Relaxed structures: P63/mmc Zr(0001) on Pbam Bi2Al4O9(010)

10 cells of Zr(0001) on 2 of Bi2Al4O9(010), with [1-100] along [001]; the film is strained by +1.3% and −4.9% in the plane and +1.0% along its normal. The learned potential PET-MAD placed the film on the substrate, for up to three pairs of terminations. DFT then relaxed up to 6 Å on each side of the interface, with the rest of the substrate held and the rest of the film rigid, and the same atoms of each slab alone.

The interface (Al40Bi20O90Zr50), relaxed in r2SCAN+rVV10:
200
Lattice="5.6766 0 0 0 15.3909 0 0 0 46.08" pbc="T T F"
Bi 5.572 1.95 6.592
Bi 5.572 9.645 6.592
O 1.671 2.85 6.838
O 1.671 10.545 6.838
O 4.438 3.17 7.765
O 4.438 10.865 7.765
Al 2.818 2.617 8.123
Al 2.818 10.312 8.123
O 0.07 0.734 8.349
O 0.07 8.429 8.349
O 2.887 0.828 8.412
O 2.887 8.524 8.412
Al 1.49 7.62 9.277
Al 4.265 7.638 9.286
Al 1.49 15.315 9.277
Al 4.265 15.334 9.286
O 2.351 3.442 9.594
O 2.351 11.138 9.594
O 2.864 6.432 9.655
O 0.027 6.534 9.738
O 2.864 14.128 9.655
O 0.027 14.229 9.738
Bi 0.128 2.687 10.48
Al 2.767 4.877 10.495
Bi 0.128 10.382 10.48
Al 2.767 12.573 10.495
O 1.446 0.922 10.832
O 4.269 0.934 10.823
O 1.446 8.617 10.832
O 4.269 8.629 10.823
O 4.231 4.781 11.521
O 4.231 12.477 11.521
O 1.386 4.856 11.613
O 1.386 12.552 11.613
Al 2.868 1.151 11.907
Bi 5.615 6.415 11.88
Al 2.868 8.847 11.907
Bi 5.615 14.111 11.88
O 2.83 2.782 12.533
O 2.83 10.477 12.533
O 0 2.746 12.668
O 0 10.442 12.668
O 2.838 0 13.222
Al 1.477 3.848 13.222
Al 4.199 3.848 13.222
O 2.838 7.695 13.222
Al 1.477 11.543 13.222
Al 4.199 11.543 13.222
O 0 4.949 13.776
O 0 12.645 13.776
O 2.838 4.905 13.928
O 2.838 12.601 13.928
Al 2.838 6.551 14.535
Al 2.838 14.246 14.535
Bi 0 1.285 14.559
Bi 0 8.98 14.559
O 1.421 2.874 14.892
O 4.256 2.874 14.892
O 1.421 10.569 14.892
O 4.256 10.569 14.892
O 1.421 6.722 15.603
O 4.256 6.722 15.603
O 1.421 14.417 15.603
O 4.256 14.417 15.603
Bi 0 5.132 15.936
Bi 0 12.828 15.936
Al 2.838 2.703 15.96
Al 2.838 10.398 15.96
O 2.838 1.058 16.567
O 2.838 8.753 16.567
O 0 1.102 16.719
O 0 8.797 16.719
Al 1.477 0 17.273
Al 4.199 0 17.273
O 2.838 3.848 17.273
Al 1.477 7.695 17.273
Al 4.199 7.695 17.273
O 2.838 11.543 17.273
O 0 6.594 17.827
O 0 14.289 17.827
O 2.838 6.638 17.979
O 2.838 14.333 17.979
Bi 0 2.563 18.61
Al 2.838 4.992 18.586
Bi 0 10.259 18.61
Al 2.838 12.688 18.586
O 1.421 0.974 18.943
O 4.256 0.974 18.943
O 1.421 8.669 18.943
O 4.256 8.669 18.943
O 1.421 4.821 19.654
O 4.256 4.821 19.654
O 1.421 12.517 19.654
O 4.256 12.517 19.654
Al 2.838 1.145 20.01
Bi 0 6.411 19.986
Al 2.838 8.84 20.01
Bi 0 14.106 19.986
O 2.838 2.79 20.618
O 2.838 10.486 20.618
O 0 2.746 20.769
O 0 10.442 20.769
O 2.838 0 21.324
Al 1.477 3.848 21.324
Al 4.199 3.848 21.324
O 2.838 7.695 21.324
Al 1.477 11.543 21.324
Al 4.199 11.543 21.324
O 5.668 4.932 21.893
O 0 12.658 21.935
O 2.838 4.896 22.017
O 2.833 12.63 22.024
Bi 0.077 1.284 22.628
Al 2.799 6.534 22.621
Bi 5.671 8.945 22.639
Al 2.83 14.256 22.7
O 4.292 2.803 22.908
O 1.468 2.89 23.017
O 1.396 10.585 22.982
O 4.263 10.594 22.989
O 4.248 6.746 23.627
O 1.394 6.759 23.684
O 1.433 14.419 23.863
O 4.228 14.392 23.851
Al 2.937 2.808 24.049
Al 2.825 10.472 24.045
Bi 0.003 12.725 24.042
Bi 5.584 5.018 24.083
O 5.651 1.149 24.724
O 5.626 8.798 24.743
O 2.815 8.876 24.783
O 2.849 1.229 24.854
O 3.447 4.217 24.985
O 2.784 11.885 25.056
Al 4.184 7.706 25.179
Al 1.399 7.705 25.267
Al 4.234 0.131 25.366
Al 1.398 0.193 25.418
O 2.823 6.767 26.009
O 5.551 6.775 26.09
O 2.798 14.619 26.274
Al 2.949 5.05 26.436
Al 2.72 12.843 26.453
O 5.613 15.058 26.568
Bi 1.047 3.154 27.056
Bi 0.61 9.886 27.336
O 1.472 12.807 27.728
O 3.876 12.63 27.77
O 3.923 5.083 27.943
Zr 5.288 6.693 28.22
O 1.595 6.676 28.281
Zr 5.582 0.537 28.564
Zr 2.743 14.431 28.829
Zr 5.523 12.78 28.982
Zr 2.635 11.393 29.172
Zr 2.678 1.91 29.325
Zr 4.986 3.712 29.357
Zr 2.189 5.07 29.412
Zr 2.326 8.267 29.359
Zr 5.069 9.612 29.848
Zr 0.986 14.432 31.461
Zr 3.798 0.367 31.626
Zr 0.66 1.998 31.605
Zr 3.68 6.67 31.603
Zr 3.672 12.819 31.684
Zr 0.792 11.398 31.785
Zr 3.462 3.524 31.941
Zr 0.596 5.014 31.932
Zr 0.806 7.994 31.945
Zr 3.31 9.71 31.982
Zr 5.23 0.453 34.424
Zr 2.391 1.992 34.424
Zr 5.23 3.531 34.424
Zr 2.391 5.07 34.424
Zr 5.23 6.609 34.424
Zr 2.391 8.149 34.424
Zr 5.23 9.688 34.424
Zr 2.391 11.227 34.424
Zr 5.23 12.766 34.424
Zr 2.391 14.305 34.424
Zr 3.47 0.453 37.054
Zr 0.632 1.992 37.054
Zr 3.47 3.531 37.054
Zr 0.632 5.07 37.054
Zr 3.47 6.609 37.054
Zr 0.632 8.148 37.054
Zr 3.47 9.687 37.054
Zr 0.632 11.226 37.054
Zr 3.47 12.765 37.054
Zr 0.632 14.304 37.054
Zr 5.236 0.447 39.498
Zr 2.397 1.986 39.498
Zr 5.236 3.525 39.498
Zr 2.397 5.064 39.498
Zr 5.236 6.603 39.498
Zr 2.397 8.142 39.498
Zr 5.236 9.681 39.498
Zr 2.397 11.22 39.498
Zr 5.236 12.759 39.498
Zr 2.397 14.298 39.498

The strained slab of P63/mmc Zr(0001) alone (Zr50), relaxed in r2SCAN+rVV10:
50
Lattice="5.6766 0 0 0 15.3909 0 0 0 24" pbc="T T F"
Zr 5.236 0.491 6.902
Zr 2.397 2.03 6.902
Zr 5.236 3.569 6.902
Zr 2.397 5.108 6.902
Zr 5.236 6.647 6.902
Zr 2.397 8.186 6.902
Zr 5.236 9.725 6.902
Zr 2.397 11.264 6.902
Zr 5.236 12.803 6.902
Zr 2.397 14.343 6.902
Zr 3.546 0.491 9.34
Zr 0.708 2.03 9.34
Zr 3.546 3.569 9.34
Zr 0.708 5.108 9.34
Zr 3.546 6.647 9.34
Zr 0.708 8.186 9.34
Zr 3.546 9.725 9.34
Zr 0.708 11.264 9.34
Zr 3.546 12.803 9.34
Zr 0.708 14.342 9.34
Zr 5.24 0.49 11.996
Zr 2.401 2.029 11.996
Zr 5.24 3.568 11.996
Zr 2.401 5.107 11.996
Zr 5.24 6.646 11.996
Zr 2.401 8.185 11.996
Zr 5.24 9.724 11.996
Zr 2.401 11.263 11.996
Zr 5.24 12.802 11.996
Zr 2.401 14.342 11.996
Zr 3.48 0.489 14.626
Zr 0.642 2.028 14.626
Zr 3.48 3.567 14.626
Zr 0.642 5.106 14.626
Zr 3.48 6.646 14.626
Zr 0.642 8.185 14.626
Zr 3.48 9.724 14.626
Zr 0.642 11.263 14.626
Zr 3.48 12.802 14.626
Zr 0.642 14.341 14.626
Zr 5.246 0.483 17.07
Zr 2.407 2.022 17.07
Zr 5.246 3.562 17.07
Zr 2.407 5.101 17.07
Zr 5.246 6.64 17.07
Zr 2.407 8.179 17.07
Zr 5.246 9.718 17.07
Zr 2.407 11.257 17.07
Zr 5.246 12.796 17.07
Zr 2.407 14.335 17.07
